Relaxed point defects in Mg2HgSe3 (Cmc21)

Each is one defect in a periodic cell, named by the atoms that it adds and removes. Nearby atoms may have rearranged, and its site needn't be the most stable one. Unless it was free, the lattice is the bulk crystal's, which may come from another functional.

One Se vacancy (Hg8Mg16Se23, charge +2), relaxed in r2SCAN:
47
Lattice="0 -7.3772 6.9563 0 -7.3772 -6.9563 12.774 0 0" pbc="T T T"
Se 4.197 -8.575 -4.414
Se 8.58 -8.572 -4.413
Se 2.245 -4.836 -4.423
Se 10.527 -4.835 -4.425
Se 6.387 -4.982 -4.261
Se 0.001 -8.68 -4.215
Hg 12.773 -6.086 -4.151
Mg 2.187 -9.806 -3.475
Hg 6.391 -9.819 -3.478
Mg 10.588 -9.806 -3.476
Mg 4.26 -6.185 -3.53
Mg 8.513 -6.183 -3.529
Se 4.182 -6.251 -0.954
Se 8.599 -6.253 -0.953
Se 4.244 -13.563 -0.917
Se 8.532 -13.564 -0.918
Se 2.245 -9.876 -0.906
Se 10.532 -9.873 -0.907
Se 2.199 -2.462 -0.904
Se 10.578 -2.459 -0.905
Se 0 -13.441 -0.755
Se 6.388 -9.75 -0.81
Se 6.388 -2.434 -0.776
Mg 2.227 -12.309 -0.064
Mg 10.547 -12.307 -0.066
Hg 6.39 -12.262 0.038
Hg 6.391 -5.003 -0.041
Mg 4.279 -1.182 -0.024
Mg 8.496 -1.182 -0.024
Mg 4.277 -8.609 0.059
Mg 8.498 -8.611 0.061
Hg 0.003 -1.267 0.058
Hg 0.002 -9.264 0.224
Mg 2.703 -4.633 0.203
Mg 10.075 -4.63 0.202
Se 4.201 -8.556 2.599
Se 8.574 -8.552 2.6
Se 6.385 -4.978 2.637
Se 2.21 -4.862 2.638
Se 10.564 -4.861 2.638
Se 0.001 -8.672 2.755
Mg 2.181 -9.822 3.486
Hg 6.389 -9.822 3.514
Mg 10.592 -9.821 3.486
Mg 4.283 -6.163 3.494
Mg 8.488 -6.16 3.493
Hg 0 -6.095 3.521

One Se vacancy (Hg8Mg16Se23, charge -2), relaxed in r2SCAN:
47
Lattice="0 -7.3772 6.9563 0 -7.3772 -6.9563 12.774 0 0" pbc="T T T"
Se 4.175 -8.613 -4.403
Se 8.619 -8.622 -4.404
Se 2.277 -4.869 -4.445
Se 6.436 -5.053 -4.301
Se 10.679 -4.949 -4.307
Se 12.758 -8.551 -4.129
Mg 4.225 -6.168 -3.554
Mg 2.043 -9.89 -3.491
Mg 10.714 -9.92 -3.489
Hg 6.4 -9.81 -3.495
Mg 8.625 -6.188 -3.52
Hg 0.174 -5.208 -2.276
Se 4.166 -13.549 -0.985
Se 10.523 -10.008 -0.95
Se 4.144 -6.226 -0.957
Se 8.632 -13.652 -0.912
Se 2.031 -9.806 -0.937
Se 8.582 -6.26 -0.93
Se 10.623 -2.631 -0.866
Se 2.242 -2.423 -0.919
Se 0.026 -13.502 -0.769
Se 6.342 -9.784 -0.795
Se 6.394 -2.411 -0.832
Mg 2.094 -4.862 -0.175
Hg 6.406 -12.371 -0.064
Mg 4.109 -8.682 -0.085
Mg 8.571 -8.703 -0.054
Hg 12.212 -7.609 -0.086
Mg 10.798 -5.154 -0.102
Mg 2.133 -12.175 -0.031
Hg 6.377 -4.985 -0.034
Mg 8.585 -1.322 -0.019
Mg 4.267 -1.188 -0.017
Mg 10.67 -12.31 0.074
Hg 12.769 -1.281 0.241
Se 2.106 -4.923 2.43
Se 4.213 -8.561 2.515
Se 10.637 -4.944 2.496
Se 8.63 -8.593 2.553
Se 0.025 -8.808 2.654
Se 6.403 -5.025 2.671
Mg 2.18 -9.886 3.44
Hg 6.404 -9.84 3.397
Mg 8.594 -6.175 3.447
Mg 4.181 -6.142 3.375
Mg 10.675 -9.92 3.487
Hg 12.742 -6.366 3.549

One Se vacancy (Hg8Mg16Se23, charge +1, atomic moments summing to 0.6 μB), relaxed in r2SCAN:
47
Lattice="0 -7.3772 6.9563 0 -7.3772 -6.9563 12.774 0 0" pbc="T T T"
Se 4.216 -8.548 -4.437
Se 8.559 -8.545 -4.434
Se 2.3 -4.812 -4.376
Se 10.47 -4.809 -4.38
Hg 12.771 -6.06 -4.295
Se 6.386 -4.955 -4.275
Se 12.773 -8.69 -4.163
Mg 2.214 -9.818 -3.509
Hg 6.389 -9.817 -3.491
Mg 10.558 -9.822 -3.508
Mg 4.285 -6.176 -3.525
Mg 8.488 -6.174 -3.522
Se 2.329 -9.916 -0.966
Se 10.45 -9.913 -0.964
Se 4.198 -6.274 -0.957
Se 8.578 -6.271 -0.955
Se 4.243 -13.569 -0.926
Se 8.53 -13.569 -0.928
Se 2.2 -2.445 -0.911
Se 10.579 -2.441 -0.913
Se 6.389 -9.746 -0.811
Se 6.39 -2.449 -0.779
Se 0 -13.412 -0.535
Mg 2.261 -12.283 -0.009
Hg 6.388 -12.266 0.014
Mg 10.512 -12.282 -0.012
Hg 6.387 -5.027 -0.027
Mg 4.283 -1.183 -0.042
Mg 8.496 -1.181 -0.039
Mg 4.271 -8.629 0.067
Mg 8.506 -8.627 0.066
Hg 0.004 -1.273 0.116
Hg 0.004 -9.572 0.245
Mg 2.749 -4.612 0.186
Mg 10.031 -4.609 0.183
Se 4.198 -8.538 2.606
Se 8.578 -8.536 2.606
Se 2.235 -4.838 2.59
Se 10.541 -4.842 2.588
Se 0.002 -8.655 2.69
Se 6.385 -4.98 2.65
Mg 2.142 -9.792 3.476
Hg 6.389 -9.791 3.506
Mg 10.634 -9.789 3.473
Mg 4.254 -6.129 3.481
Mg 8.517 -6.127 3.478
Hg 0.002 -6.122 3.662

One Se vacancy (Hg8Mg16Se23, charge -1, atomic moments summing to 0.6 μB), relaxed in r2SCAN:
47
Lattice="0 -7.3772 6.9563 0 -7.3772 -6.9563 12.774 0 0" pbc="T T T"
Se 4.156 -8.596 -4.419
Se 8.616 -8.604 -4.426
Se 6.422 -5.039 -4.318
Se 2.185 -4.878 -4.35
Se 10.701 -4.938 -4.283
Se 12.764 -8.509 -4.092
Mg 4.226 -6.158 -3.553
Mg 2.068 -9.862 -3.465
Mg 10.688 -9.882 -3.496
Hg 6.391 -9.791 -3.513
Mg 8.61 -6.172 -3.539
Hg 0.139 -5.755 -2.399
Se 4.122 -13.556 -0.951
Se 4.192 -6.231 -0.956
Se 8.664 -13.622 -0.916
Se 10.559 -9.923 -0.926
Se 2.025 -9.788 -0.893
Se 8.591 -6.267 -0.942
Se 10.676 -2.623 -0.896
Se 2.144 -2.484 -0.943
Se 0.014 -13.474 -0.751
Se 6.339 -9.809 -0.811
Se 6.386 -2.394 -0.828
Hg 12.457 -7.825 -0.185
Hg 6.402 -12.411 -0.082
Mg 4.144 -8.67 -0.062
Mg 10.727 -5.108 -0.106
Mg 2.167 -4.903 -0.149
Mg 2.109 -12.181 0.03
Mg 8.527 -8.692 -0.034
Hg 6.406 -4.952 -0.004
Mg 8.604 -1.315 -0.048
Mg 4.206 -1.23 -0.043
Mg 10.674 -12.272 0.097
Hg 12.761 -1.241 0.262
Se 2.124 -4.885 2.444
Se 4.197 -8.554 2.534
Se 10.648 -4.913 2.477
Se 12.772 -8.685 2.58
Se 8.616 -8.587 2.561
Se 6.404 -5.017 2.686
Mg 2.133 -9.838 3.411
Hg 6.392 -9.846 3.413
Mg 8.602 -6.163 3.442
Mg 4.184 -6.132 3.405
Mg 10.68 -9.888 3.456
Hg 12.771 -6.256 3.576

One Mg vacancy (Hg8Mg15Se24, charge -2), loosely relaxed in r2SCAN:
47
Lattice="0 -7.3772 6.9563 0 -7.3772 -6.9563 12.774 0 0" pbc="T T T"
Se 2.227 -4.84 -4.49
Se 8.582 -8.568 -4.386
Se 4.175 -8.545 -4.398
Se 10.604 -4.896 -4.377
Se 12.767 -8.67 -4.258
Se 6.393 -5.006 -4.283
Mg 10.639 -9.841 -3.459
Hg 0.204 -6.06 -3.469
Mg 4.172 -6.104 -3.508
Mg 8.553 -6.143 -3.496
Mg 2.136 -9.847 -3.439
Hg 6.339 -9.782 -3.431
Se 8.625 -13.569 -0.894
Se 4.08 -13.544 -0.9
Se 2.237 -10.025 -0.913
Se 10.599 -9.875 -0.887
Se 4.167 -6.21 -0.913
Se 8.582 -6.199 -0.903
Se 2.171 -2.495 -0.899
Se 10.584 -2.512 -0.917
Se 6.392 -9.785 -0.753
Se 12.759 -6.084 -0.769
Se 6.376 -2.381 -0.79
Se 0.16 -13.337 -0.711
Hg 6.257 -12.459 -0.083
Hg 0.214 -8.689 -0.067
Mg 10.711 -12.311 -0.016
Mg 4.165 -8.654 -0.046
Mg 8.551 -8.622 -0.004
Hg 6.351 -4.952 0.016
Mg 2.128 -4.896 -0.003
Mg 10.63 -4.91 0.008
Mg 4.208 -1.158 -0.045
Mg 8.55 -1.228 -0.021
Hg 12.751 -1.064 -0.026
Se 8.584 -8.56 2.581
Se 4.157 -8.55 2.555
Se 2.195 -4.873 2.555
Se 10.583 -4.871 2.579
Se 0 -8.659 2.67
Se 6.383 -4.993 2.709
Mg 10.648 -9.86 3.449
Mg 2.125 -9.906 3.475
Hg 6.333 -9.824 3.451
Mg 4.211 -6.156 3.533
Mg 8.553 -6.146 3.487
Hg 0.018 -6.153 3.668

One Mg vacancy (Hg8Mg15Se24, charge -1, atomic moments summing to 0.6 μB), relaxed in r2SCAN:
47
Lattice="0 -7.3772 6.9563 0 -7.3772 -6.9563 12.774 0 0" pbc="T T T"
Se 2.216 -4.843 -4.537
Se 8.585 -8.563 -4.385
Se 4.172 -8.544 -4.384
Se 10.605 -4.894 -4.361
Se 6.391 -5.01 -4.284
Se 12.77 -8.664 -4.249
Mg 2.137 -9.863 -3.483
Mg 10.632 -9.838 -3.462
Mg 4.172 -6.1 -3.519
Mg 8.551 -6.146 -3.485
Hg 0.195 -6.048 -3.49
Hg 6.358 -9.781 -3.445
Se 8.624 -13.569 -0.894
Se 4.103 -13.512 -0.9
Se 2.235 -9.998 -0.924
Se 10.596 -9.877 -0.886
Se 4.157 -6.227 -0.925
Se 8.578 -6.186 -0.896
Se 2.161 -2.502 -0.898
Se 10.594 -2.507 -0.902
Se 6.41 -9.785 -0.763
Se 12.771 -6.115 -0.787
Se 6.35 -2.362 -0.795
Se 0.134 -13.353 -0.731
Hg 6.305 -12.425 -0.067
Mg 10.693 -12.298 0.013
Hg 0.148 -8.703 -0.027
Mg 4.213 -8.662 -0.012
Mg 8.555 -8.605 0.007
Mg 2.13 -4.911 -0.005
Hg 6.339 -4.946 0.007
Mg 10.637 -4.92 0.014
Mg 4.178 -1.169 -0.014
Mg 8.538 -1.236 -0.014
Hg 12.754 -1.092 -0.005
Se 2.185 -4.885 2.549
Se 8.588 -8.559 2.588
Se 4.163 -8.548 2.573
Se 10.594 -4.871 2.585
Se 0.01 -8.675 2.683
Se 6.386 -4.987 2.701
Hg 6.35 -9.833 3.444
Mg 2.14 -9.911 3.475
Mg 10.641 -9.858 3.462
Mg 4.215 -6.139 3.503
Mg 8.554 -6.144 3.48
Hg 0.016 -6.15 3.63

One Hg vacancy (Hg7Mg16Se24, charge -2), relaxed in r2SCAN:
47
Lattice="0 -7.3772 6.9563 0 -7.3772 -6.9563 12.774 0 0" pbc="T T T"
Se 4.163 -8.571 -4.383
Se 8.607 -8.568 -4.384
Se 2.123 -4.913 -4.357
Se 10.641 -4.912 -4.361
Se 12.772 -8.536 -4.168
Se 6.383 -5.028 -4.235
Mg 2.048 -9.837 -3.501
Hg 6.387 -9.769 -3.488
Mg 10.721 -9.837 -3.502
Mg 4.136 -6.113 -3.52
Mg 8.63 -6.112 -3.519
Se 12.772 -6.043 -1.016
Se 4.166 -13.575 -0.906
Se 8.601 -13.576 -0.907
Se 2.173 -9.9 -0.911
Se 10.597 -9.896 -0.913
Se 4.172 -6.204 -0.91
Se 8.599 -6.204 -0.909
Se 2.186 -2.51 -0.92
Se 10.586 -2.508 -0.921
Se 12.77 -13.48 -0.768
Se 6.385 -9.773 -0.777
Se 6.385 -2.388 -0.787
Mg 2.052 -4.945 -0.051
Mg 10.719 -4.943 -0.052
Hg 6.385 -12.356 0.033
Mg 4.198 -8.623 -0.024
Mg 8.571 -8.622 -0.023
Hg 0.001 -8.411 -0.018
Hg 6.386 -4.985 -0.014
Mg 4.204 -1.242 -0.007
Mg 8.565 -1.242 -0.008
Mg 2.124 -12.274 0.094
Mg 10.641 -12.27 0.091
Hg 0.001 -1.302 0.219
Se 2.181 -4.877 2.543
Se 10.588 -4.878 2.543
Se 4.171 -8.551 2.567
Se 8.597 -8.549 2.568
Se 12.772 -8.691 2.671
Se 6.383 -4.99 2.7
Mg 2.137 -9.937 3.435
Mg 10.631 -9.937 3.434
Hg 6.385 -9.82 3.45
Hg -0.001 -6.169 3.547
Mg 4.208 -6.14 3.47
Mg 8.559 -6.138 3.469

One Hg vacancy (Hg7Mg16Se24, charge -1, atomic moments summing to 0.6 μB), relaxed in r2SCAN:
47
Lattice="0 -7.3772 6.9563 0 -7.3772 -6.9563 12.774 0 0" pbc="T T T"
Se 4.179 -8.581 -4.39
Se 8.593 -8.574 -4.384
Se 2.172 -4.912 -4.365
Se 10.568 -4.885 -4.373
Se 6.381 -5.006 -4.258
Se 0.008 -8.538 -4.183
Mg 2.088 -9.829 -3.487
Hg 6.386 -9.805 -3.48
Mg 10.686 -9.816 -3.484
Mg 4.184 -6.162 -3.484
Mg 8.576 -6.156 -3.476
Se 12.763 -6.028 -1.036
Se 4.173 -13.581 -0.914
Se 8.605 -13.58 -0.909
Se 2.171 -9.899 -0.903
Se 10.607 -9.894 -0.898
Se 4.174 -6.208 -0.896
Se 8.599 -6.204 -0.889
Se 2.182 -2.512 -0.911
Se 10.591 -2.505 -0.907
Se 0.004 -13.496 -0.765
Se 6.388 -9.774 -0.779
Se 6.387 -2.393 -0.792
Hg 0.004 -8.415 -0.051
Mg 2.063 -4.947 -0.051
Hg 6.389 -12.352 0
Mg 10.647 -12.292 0.045
Mg 4.208 -8.627 -0.019
Mg 8.564 -8.625 -0.014
Hg 6.385 -4.972 -0.002
Mg 10.708 -4.939 -0.038
Mg 4.217 -1.243 -0.013
Mg 8.554 -1.241 -0.008
Mg 2.136 -12.289 0.052
Hg 0.002 -1.307 0.187
Se 2.171 -4.868 2.542
Se 4.154 -8.574 2.569
Se 8.6 -8.558 2.573
Se 10.599 -4.858 2.554
Se 12.768 -8.668 2.651
Se 6.381 -5.008 2.7
Mg 2.107 -9.902 3.463
Mg 10.644 -9.884 3.464
Hg 6.382 -9.801 3.461
Hg -0.001 -6.144 3.543
Mg 4.199 -6.149 3.461
Mg 8.565 -6.139 3.466

One interstitial Se atom (Hg8Mg16Se25, charge -2), loosely relaxed in r2SCAN:
49
Lattice="0 -7.3772 6.9563 0 -7.3772 -6.9563 12.774 0 0" pbc="T T T"
Se 4.054 -8.645 -4.462
Se 8.583 -8.391 -4.5
Se 0.128 -8.83 -4.382
Se 2.231 -4.872 -4.448
Se 11.033 -5.122 -4.161
Se 6.051 -5.195 -4.066
Mg 8.549 -5.855 -3.716
Mg 10.641 -9.636 -3.575
Mg 2.164 -10.034 -3.463
Hg 6.392 -9.53 -3.467
Mg 3.99 -6.343 -3.365
Hg 0.295 -6.391 -3.347
Se 8.589 -6.303 -1.052
Se 4.134 -13.627 -0.965
Se 10.618 -9.834 -1.039
Se 10.495 -2.53 -1.035
Se 8.497 -13.504 -0.885
Se 2.193 -9.952 -0.894
Se 2.154 -2.56 -0.93
Se 6.375 -2.423 -0.885
Se 12.601 -13.413 -0.783
Se 6.342 -9.768 -0.842
Se 4.147 -6.229 -0.807
Se 0.041 -6.133 -0.669
Mg 2.082 -12.388 -0.053
Mg 10.573 -4.95 -0.14
Mg 4.218 -1.272 -0.086
Mg 8.491 -1.188 -0.127
Hg 12.68 -1.241 -0.128
Mg 4.221 -8.646 0.013
Hg 6.542 -5.005 -0.046
Hg 12.748 -8.706 0.06
Mg 2.143 -4.932 0.088
Mg 10.451 -12.167 0.241
Mg 8.545 -8.726 0.196
Hg 6.268 -12.359 0.252
Se 8.61 -10.949 1.689
Se 10.572 -4.646 2.452
Se 4.219 -8.619 2.579
Se 2.138 -5.038 2.641
Se 6.272 -4.764 2.631
Se 12.697 -8.735 2.731
Se 8.666 -7.906 2.677
Mg 10.386 -9.895 3.271
Hg 6.647 -9.718 3.335
Mg 4.285 -6.198 3.424
Mg 2.137 -9.878 3.451
Hg 12.528 -6.164 3.478
Mg 8.474 -5.636 3.575

One interstitial Se atom (Hg8Mg16Se25, charge -1, atomic moments summing to 0.7 μB), relaxed in r2SCAN:
49
Lattice="0 -7.3772 6.9563 0 -7.3772 -6.9563 12.774 0 0" pbc="T T T"
Se 8.554 -8.404 -4.468
Se 0.081 -8.829 -4.39
Se 4.098 -8.564 -4.403
Se 2.193 -4.85 -4.437
Se 11.066 -5.156 -4.22
Se 6.105 -5.015 -4.124
Mg 8.561 -5.911 -3.653
Mg 10.6 -9.704 -3.608
Mg 2.172 -9.961 -3.472
Hg 6.395 -9.608 -3.442
Mg 4.052 -6.219 -3.391
Hg 0.387 -6.456 -3.292
Se 10.633 -9.848 -1.074
Se 8.577 -6.29 -1.028
Se 10.491 -2.516 -1
Se 4.147 -13.612 -0.934
Se 8.519 -13.528 -0.911
Se 2.212 -9.93 -0.903
Se 2.168 -2.544 -0.925
Se 12.675 -13.434 -0.839
Se 6.387 -9.771 -0.773
Se 4.159 -6.215 -0.837
Se 6.351 -2.411 -0.813
Se 0.028 -6.122 -0.683
Mg 2.1 -12.356 -0.051
Mg 10.562 -4.94 -0.136
Mg 8.477 -1.191 -0.087
Hg 12.712 -1.242 -0.137
Hg 12.763 -8.724 0.033
Mg 4.234 -8.625 0.013
Hg 6.5 -4.994 -0.041
Mg 4.207 -1.25 -0.025
Mg 10.557 -12.227 0.097
Mg 8.597 -8.722 0.13
Mg 2.15 -4.919 0.061
Hg 6.308 -12.353 0.159
Se 8.914 -11.122 1.769
Se 10.503 -4.738 2.454
Se 4.105 -8.562 2.569
Se 2.135 -4.962 2.613
Se 6.242 -4.788 2.647
Se 12.658 -8.7 2.704
Se 8.437 -8.087 2.654
Mg 10.411 -9.824 3.357
Hg 6.427 -9.726 3.416
Hg 12.581 -6.114 3.428
Mg 2.069 -9.847 3.463
Mg 4.227 -6.168 3.455
Mg 8.404 -5.768 3.538

One interstitial Mg atom (Hg8Mg17Se24, charge +2), relaxed in r2SCAN:
49
Lattice="0 -7.3772 6.9563 0 -7.3772 -6.9563 12.774 0 0" pbc="T T T"
Se 4.218 -8.53 -4.455
Se 8.553 -8.804 -4.447
Se 2.197 -4.894 -4.43
Se 12.721 -8.661 -4.293
Se 10.458 -4.844 -4.307
Se 6.511 -4.926 -4.189
Mg 8.543 -6.469 -3.642
Mg 10.635 -9.941 -3.486
Mg 2.15 -9.781 -3.548
Mg 4.281 -6.12 -3.545
Hg 12.773 -6.098 -3.473
Hg 6.265 -9.863 -3.431
Mg 8.381 -3.76 -2.291
Se 10.435 -2.594 -1.083
Se 2.214 -9.916 -0.99
Se 4.144 -6.203 -0.98
Se 8.551 -6.131 -1.013
Se 4.221 -13.58 -0.874
Se 8.577 -13.571 -0.873
Se 10.579 -9.871 -0.913
Se 2.234 -2.531 -0.942
Se 6.452 -2.495 -0.913
Se 12.721 -13.407 -0.823
Se 6.385 -9.735 -0.77
Se 0.008 -6.075 -0.819
Hg 0.059 -8.643 -0.119
Mg 4.194 -8.6 -0.085
Mg 4.294 -1.253 -0.065
Mg 2.141 -12.294 -0.043
Hg 6.4 -12.286 0.004
Mg 10.574 -12.255 0.042
Mg 8.553 -8.592 -0.038
Mg 2.139 -4.927 -0.001
Mg 10.662 -4.942 -0.009
Mg 8.536 -1.213 -0.021
Hg 6.217 -5.08 0.146
Hg 0.309 -1.068 0.072
Se 4.048 -8.467 2.494
Se 10.58 -4.938 2.54
Se 0.122 -8.599 2.58
Se 8.607 -8.604 2.569
Se 2.224 -4.814 2.551
Se 6.404 -5.045 2.739
Mg 10.825 -9.737 3.323
Hg 6.187 -9.577 3.269
Mg 2.127 -9.895 3.448
Hg 0.049 -6.066 3.44
Mg 8.575 -6.187 3.513
Mg 4.205 -6.098 3.519

One interstitial Hg atom (Hg9Mg16Se24, charge +2), loosely relaxed in r2SCAN:
49
Lattice="0 -7.3772 6.9563 0 -7.3772 -6.9563 12.774 0 0" pbc="T T T"
Se 2.224 -4.847 -4.379
Se 10.587 -4.85 -4.383
Se 0.03 -8.647 -4.257
Se 4.201 -8.527 -4.307
Se 8.63 -8.528 -4.301
Hg 6.418 -9.883 -3.861
Se 6.401 -4.908 -3.758
Hg 0.017 -6.109 -3.499
Mg 2.145 -9.819 -3.433
Mg 10.69 -9.823 -3.437
Mg 4.161 -6.141 -3.381
Mg 8.643 -6.138 -3.389
Hg 6.407 -13.321 -0.971
Se 2.229 -9.816 -0.879
Se 10.601 -9.82 -0.884
Se 6.407 -9.625 -0.91
Se 2.176 -2.499 -0.917
Se 10.646 -2.5 -0.917
Se 0.021 -13.424 -0.774
Se 0.02 -6.07 -0.831
Se 4.169 -6.117 -0.817
Se 8.641 -6.123 -0.824
Se 6.411 -2.282 -0.493
Mg 2.079 -12.162 0.045
Mg 10.73 -12.167 0.04
Hg 0.029 -8.566 0.039
Mg 4.237 -8.518 -0.008
Mg 8.586 -8.529 -0.022
Hg 6.409 -4.971 -0.015
Mg 2.088 -4.864 0.012
Mg 10.722 -4.868 0.008
Hg 0.028 -1.222 0.043
Mg 4.117 -1.263 0.096
Mg 8.701 -1.271 0.101
Hg 6.391 -11.114 1.069
Se 4.249 -8.623 2.572
Se 8.599 -8.618 2.562
Se 2.16 -4.803 2.56
Se 10.653 -4.807 2.556
Se 0.031 -8.644 2.699
Se 6.409 -5.098 2.759
Mg 4.117 -6.183 3.307
Mg 8.697 -6.183 3.312
Mg 2.154 -9.831 3.485
Mg 10.686 -9.836 3.485
Hg 0.02 -6.113 3.513
Hg 6.441 -9.429 3.892
Se 3.962 -6.293 5.931
Se 8.848 -6.301 5.934

One interstitial Hg atom (Hg9Mg16Se24, charge +1, atomic moments summing to 0.6 μB), loosely relaxed in r2SCAN:
49
Lattice="0 -7.3772 6.9563 0 -7.3772 -6.9563 12.774 0 0" pbc="T T T"
Se 2.241 -4.846 -4.386
Se 10.577 -4.848 -4.389
Se 0.023 -8.643 -4.259
Se 4.2 -8.508 -4.313
Se 8.619 -8.509 -4.309
Se 6.41 -4.841 -3.682
Hg 6.409 -9.867 -3.616
Hg 0.023 -6.091 -3.521
Mg 2.153 -9.795 -3.441
Mg 10.667 -9.795 -3.44
Mg 4.206 -6.12 -3.372
Mg 8.611 -6.121 -3.374
Hg 6.41 -13.27 -0.926
Se 2.238 -9.857 -0.882
Se 10.588 -9.856 -0.882
Se 6.411 -9.364 -0.901
Se 2.155 -2.535 -0.911
Se 10.666 -2.533 -0.912
Se 0.022 -6.13 -0.833
Se 4.143 -6.079 -0.804
Se 8.679 -6.081 -0.806
Se 0.024 -13.407 -0.742
Se 6.411 -2.267 -0.52
Mg 2.155 -12.234 0.019
Mg 10.664 -12.234 0.016
Mg 4.198 -8.482 -0.01
Mg 8.625 -8.484 -0.011
Mg 2.053 -4.881 0.028
Hg 6.413 -4.934 -0.041
Mg 10.766 -4.879 0.028
Hg 0.025 -1.203 0.021
Hg 0.028 -8.641 0.057
Mg 4.112 -1.289 0.095
Mg 8.707 -1.292 0.099
Hg 6.412 -11.251 0.913
Se 4.224 -8.615 2.549
Se 8.6 -8.612 2.548
Se 2.154 -4.792 2.568
Se 10.664 -4.792 2.568
Se 0.024 -8.642 2.72
Se 6.409 -5.061 2.75
Mg 4.132 -6.178 3.298
Mg 8.686 -6.177 3.302
Mg 2.158 -9.831 3.491
Mg 10.663 -9.833 3.489
Hg 0.023 -6.1 3.558
Hg 6.415 -9.449 3.839
Se 3.868 -6.42 5.849
Se 8.95 -6.424 5.852

Se in place of one Mg atom (Hg8Mg15Se25, charge +2), loosely relaxed in r2SCAN:
48
Lattice="0 -7.3772 6.9563 0 -7.3772 -6.9563 12.774 0 0" pbc="T T T"
Se 4.183 -8.591 -4.377
Se 8.593 -8.531 -4.382
Se 2.122 -4.912 -4.358
Se 10.541 -4.83 -4.397
Se 6.383 -4.965 -4.256
Se 0.017 -8.693 -4.237
Mg 2.169 -9.859 -3.483
Hg 6.433 -9.835 -3.543
Mg 10.606 -9.829 -3.501
Mg 4.281 -6.202 -3.522
Mg 8.518 -6.144 -3.466
Hg 12.548 -6.192 -3.421
Se 4.182 -6.235 -0.956
Se 2.22 -2.554 -0.966
Se 8.663 -13.588 -0.932
Se 4.275 -13.541 -0.863
Se 10.533 -9.896 -0.931
Se 8.588 -6.169 -0.906
Se 10.566 -2.472 -0.896
Se 0.085 -13.511 -0.823
Se 2.107 -9.839 -0.836
Se 6.386 -9.746 -0.849
Se 0.015 -6.049 -0.782
Se 6.363 -2.365 -0.773
Se 2.151 -12.29 -0.02
Mg 10.66 -12.266 0.006
Mg 4.297 -8.598 0.034
Mg 8.508 -8.571 -0.02
Mg 2.205 -4.938 -0.011
Hg 6.375 -4.946 -0.016
Mg 10.607 -4.886 -0.013
Mg 4.199 -1.274 0.03
Mg 8.514 -1.214 0.022
Hg 6.672 -12.174 0.089
Hg 12.495 -8.517 0.11
Hg 0.042 -1.495 0.082
Se 8.59 -8.552 2.548
Se 4.224 -8.558 2.582
Se 2.219 -4.86 2.566
Se 10.555 -4.853 2.566
Se 12.764 -8.673 2.733
Se 6.379 -5.001 2.675
Hg 12.763 -6.08 3.271
Mg 2.18 -9.785 3.423
Mg 4.237 -6.155 3.441
Hg 6.445 -9.792 3.525
Mg 10.592 -9.814 3.499
Mg 8.522 -6.162 3.452

Se in place of one Mg atom (Hg8Mg15Se25, charge -2), loosely relaxed in r2SCAN:
48
Lattice="0 -7.3772 6.9563 0 -7.3772 -6.9563 12.774 0 0" pbc="T T T"
Se 2.193 -4.962 -4.45
Se 4.182 -8.639 -4.403
Se 8.579 -8.598 -4.37
Se 10.606 -4.962 -4.352
Se 0.029 -8.829 -4.285
Se 6.374 -5.072 -4.288
Mg 10.632 -9.874 -3.481
Mg 4.166 -6.204 -3.482
Mg 8.545 -6.182 -3.478
Mg 2.23 -10.063 -3.413
Hg 6.341 -9.858 -3.43
Hg 0.193 -6.252 -3.431
Se 1.883 -8.735 -1.133
Se 4.228 -13.648 -0.976
Se 2.942 -10.968 -1.031
Se 8.667 -13.603 -0.897
Se 10.523 -9.967 -0.895
Se 4.287 -6.258 -0.896
Se 8.599 -6.212 -0.894
Se 2.152 -2.564 -0.908
Se 10.512 -2.501 -0.88
Se 6.503 -9.821 -0.761
Se 12.66 -5.988 -0.767
Se 6.358 -2.354 -0.817
Se 0.192 -13.394 -0.658
Hg 6.355 -12.45 -0.074
Mg 4.236 -8.827 -0.071
Mg 2.151 -5.007 -0.089
Mg 10.736 -12.384 0.036
Mg 8.572 -8.605 0.029
Hg 6.357 -4.906 -0.044
Mg 10.565 -4.863 0.042
Mg 4.166 -1.248 -0.026
Mg 8.503 -1.226 0.013
Hg 12.711 -1.13 0.012
Hg 12.452 -8.56 0.266
Se 4.119 -8.653 2.514
Se 2.158 -5.032 2.463
Se 8.56 -8.611 2.6
Se 10.561 -4.918 2.611
Se 6.389 -5.039 2.677
Se 12.71 -8.718 2.849
Hg 6.289 -9.892 3.429
Mg 4.22 -6.225 3.439
Mg 2.115 -10.012 3.476
Mg 10.567 -9.951 3.511
Mg 8.527 -6.196 3.496
Hg 12.764 -6.118 3.729

Se in place of one Mg atom (Hg8Mg15Se25, charge +1, atomic moments summing to 0.6 μB), relaxed in r2SCAN:
48
Lattice="0 -7.3772 6.9563 0 -7.3772 -6.9563 12.774 0 0" pbc="T T T"
Se 4.187 -8.568 -4.369
Se 8.578 -8.545 -4.376
Se 2.203 -4.873 -4.353
Se 10.561 -4.863 -4.362
Se 12.759 -8.645 -4.211
Se 6.386 -4.984 -4.22
Mg 2.142 -9.832 -3.522
Hg 6.4 -9.837 -3.518
Mg 10.603 -9.826 -3.487
Mg 4.23 -6.169 -3.478
Mg 8.534 -6.156 -3.455
Hg 0.021 -6.043 -3.48
Se 4.366 -13.584 -0.917
Se 8.662 -13.585 -0.915
Se 10.537 -9.894 -0.913
Se 2.113 -9.756 -0.908
Se 4.181 -6.239 -0.904
Se 8.583 -6.19 -0.895
Se 2.213 -2.534 -0.911
Se 10.56 -2.485 -0.903
Se 12.743 -13.557 -0.832
Se 6.387 -9.767 -0.817
Se 12.768 -6.041 -0.786
Se 6.371 -2.371 -0.767
Se 2.145 -12.287 -0.493
Mg 10.643 -12.258 0.047
Mg 4.281 -8.619 0.044
Mg 8.511 -8.586 -0.001
Mg 2.174 -4.939 0.01
Hg 6.371 -4.948 -0.014
Mg 10.6 -4.892 -0.014
Mg 4.215 -1.255 0.038
Mg 8.524 -1.219 0.021
Hg 6.62 -12.227 0.112
Hg 12.547 -8.514 0.099
Hg 0.021 -1.474 0.125
Se 4.19 -8.575 2.591
Se 8.582 -8.553 2.567
Se 2.203 -4.871 2.588
Se 10.556 -4.845 2.559
Se 12.763 -8.69 2.726
Se 6.396 -5.002 2.676
Mg 4.254 -6.166 3.432
Hg 12.74 -6.105 3.372
Mg 2.155 -9.849 3.466
Hg 6.407 -9.794 3.516
Mg 10.596 -9.838 3.484
Mg 8.54 -6.154 3.466
